Relaxed structures from a DFT study of a free-standing (101) film of 16 cation layers cut from polar orthorhombic (Pca21) Hf0.5Zr0.5O2; polar axis c, Hf and Zr in alternate planes, bare

They can include metastable forms, forms that only their symmetry keeps from distorting, and reference structures, such as a clean host or a free molecule. Many lattices were held, and may come from another functional. Learned potentials proposed many of the starting structures, and made any amorphous part.

A film (16 Hf, 64 O and 16 Zr atoms), relaxed in r2SCAN+rVV10:
96
Lattice="5.0387 0 0 0 7.3042 0 0 0 42.5" pbc="T T F"
O 4.572 2.908 6.977
O 2.365 5.747 7.149
O 2.102 2.019 7.175
Hf 1.336 0.17 7.497
Zr 1.011 4.065 7.496
O 4.969 5.927 7.549
Zr 3.62 2.188 8.659
O 0.203 0.983 8.942
O 2.609 0.179 9.035
O 2.422 3.931 8.984
Hf 3.602 5.638 9.03
O 4.955 3.914 9.341
O 4.726 6.366 10.592
O 2.715 2.091 10.685
O 2.347 5.61 10.847
Zr 1.228 0.342 10.868
Hf 1.409 3.724 10.941
O 0.273 2.074 11.455
O 2.425 0.244 12.537
O 0.322 4.562 12.474
Zr 3.731 5.737 12.51
Hf 3.703 1.877 12.736
O 2.691 3.714 12.656
O 4.91 0.101 13.086
O 4.759 2.667 14.299
O 2.712 5.674 14.315
Zr 1.335 3.869 14.374
O 2.395 1.825 14.487
Hf 1.371 7.282 14.572
O 0.27 5.542 15.062
O 0.302 0.781 16.109
O 2.378 3.794 16.143
Zr 3.723 1.98 16.203
O 2.671 7.234 16.315
Hf 3.716 5.403 16.407
O 4.802 3.642 16.898
Zr 1.342 0.087 18.031
O 2.68 1.901 17.97
O 4.75 6.209 17.964
O 2.39 5.341 18.147
Hf 1.346 3.512 18.246
O 0.258 1.744 18.734
O 2.373 0.008 19.802
O 0.305 4.314 19.798
Zr 3.711 5.499 19.87
O 2.667 3.445 19.985
Hf 3.714 1.616 20.083
O 4.787 7.155 20.587
O 4.746 2.421 21.637
O 2.677 5.419 21.64
Zr 1.341 3.602 21.706
O 2.385 1.548 21.821
Hf 1.337 7.027 21.925
O 0.262 5.257 22.422
O 0.305 0.527 23.48
Zr 3.705 1.706 23.547
O 2.374 3.523 23.474
O 2.664 6.956 23.662
Hf 3.713 5.129 23.757
O 4.785 3.36 24.268
O 2.67 1.63 25.308
O 4.747 5.93 25.311
Zr 1.341 7.119 25.388
O 2.381 5.059 25.498
Hf 1.335 3.232 25.602
O 0.263 1.467 26.114
O 2.388 7.045 27.145
O 0.31 4.036 27.167
Zr 3.706 5.216 27.208
O 2.678 3.157 27.34
Hf 3.728 1.335 27.465
O 4.803 6.854 27.932
O 4.768 2.119 29.025
O 2.67 5.164 28.967
Zr 1.356 3.322 29.059
O 2.4 1.245 29.194
Hf 1.342 6.751 29.265
O 0.277 4.964 29.833
O 2.495 3.249 30.717
O 0.262 0.202 30.828
Zr 3.715 1.472 30.951
O 2.662 6.654 31.027
Hf 3.712 4.825 31.125
O 4.819 3.09 31.713
Zr 1.28 6.781 32.648
O 2.548 1.357 32.674
O 2.254 4.717 32.849
O 4.607 5.663 32.803
Hf 1.212 2.972 33.302
O 0.109 1.114 33.451
O 2.176 6.788 34.409
Hf 3.524 0.976 34.58
Zr 3.644 5.038 34.583
O 0.097 3.754 34.692
O 2.648 2.79 34.856
O 4.328 6.63 35.523

A film (16 Hf, 64 O and 16 Zr atoms), relaxed in r2SCAN+rVV10:
96
Lattice="5.0387 0 0 0 7.3042 0 0 0 41.6" pbc="T T F"
O 4.805 3.07 7.023
O 2.666 5.933 6.998
O 0.224 5.833 7.187
Hf 1.467 0.199 7.448
Zr 1.371 4.15 7.448
O 2.254 2.111 7.536
O 4.702 0.618 8.319
Hf 3.954 5.943 8.745
Zr 3.977 2.463 8.784
O 2.693 4.264 9.101
O 0.195 4.204 9.216
O 2.194 7.107 9.207
O 2.689 2.118 10.582
O 4.631 6.549 10.616
O 0.175 2.019 10.717
Hf 1.449 3.817 10.887
Zr 1.41 0.34 11.048
O 2.101 5.653 11.497
O 4.653 4.139 11.935
Hf 3.944 2.186 12.412
Zr 3.95 5.948 12.546
O 2.678 0.515 12.739
O 0.155 0.394 12.834
O 2.134 3.245 12.786
O 2.685 5.631 14.239
O 4.609 2.756 14.254
O 0.168 5.515 14.361
Hf 1.424 0.034 14.507
Zr 1.422 3.816 14.62
O 2.081 1.85 15.143
O 4.637 0.341 15.563
Hf 3.939 5.683 16.066
Zr 3.946 2.151 16.197
O 2.674 4.013 16.352
O 2.123 6.754 16.416
O 0.153 3.892 16.462
O 2.683 1.836 17.875
O 4.608 6.265 17.892
O 0.165 1.715 17.995
Hf 1.419 3.542 18.127
Zr 1.423 0.017 18.25
O 2.085 5.354 18.767
O 4.636 3.848 19.193
Hf 3.936 1.888 19.703
Zr 3.944 5.658 19.833
O 2.673 0.214 19.983
O 2.12 2.959 20.048
O 0.152 0.094 20.096
O 4.606 2.468 21.527
O 2.68 5.344 21.508
O 0.162 5.221 21.627
Hf 1.417 7.051 21.76
Zr 1.422 3.523 21.882
O 2.084 1.556 22.399
O 4.633 0.051 22.825
Hf 3.933 5.394 23.334
Zr 3.943 1.861 23.467
O 2.672 3.72 23.616
O 0.151 3.601 23.73
O 2.118 6.467 23.682
O 2.676 1.546 25.143
O 4.603 5.977 25.158
O 0.158 1.421 25.26
Hf 1.413 3.252 25.398
Zr 1.42 7.033 25.517
O 2.079 5.064 26.029
O 4.623 3.555 26.45
Hf 3.926 1.595 26.964
Zr 3.941 5.369 27.087
O 2.67 7.223 27.248
O 2.113 2.671 27.321
O 0.148 7.11 27.368
O 4.608 2.179 28.789
O 2.67 5.046 28.77
O 0.154 4.919 28.873
Hf 1.41 6.756 29.046
Zr 1.419 3.227 29.173
O 2.088 1.262 29.655
O 4.634 7.052 30.107
Hf 3.91 5.071 30.545
Zr 3.954 1.593 30.703
O 2.672 3.415 30.886
O 0.147 3.318 31.023
O 2.118 6.173 30.961
O 2.683 1.235 32.384
O 4.633 5.599 32.391
O 0.147 1.168 32.503
Hf 1.416 2.939 32.826
Zr 1.389 6.762 32.826
O 2.112 4.786 33.276
O 4.754 3.264 34.035
Hf 3.838 1.262 34.113
Zr 3.922 5.193 34.176
O 2.671 6.901 34.397
O 2.28 2.388 34.575
O 0.057 6.802 34.602
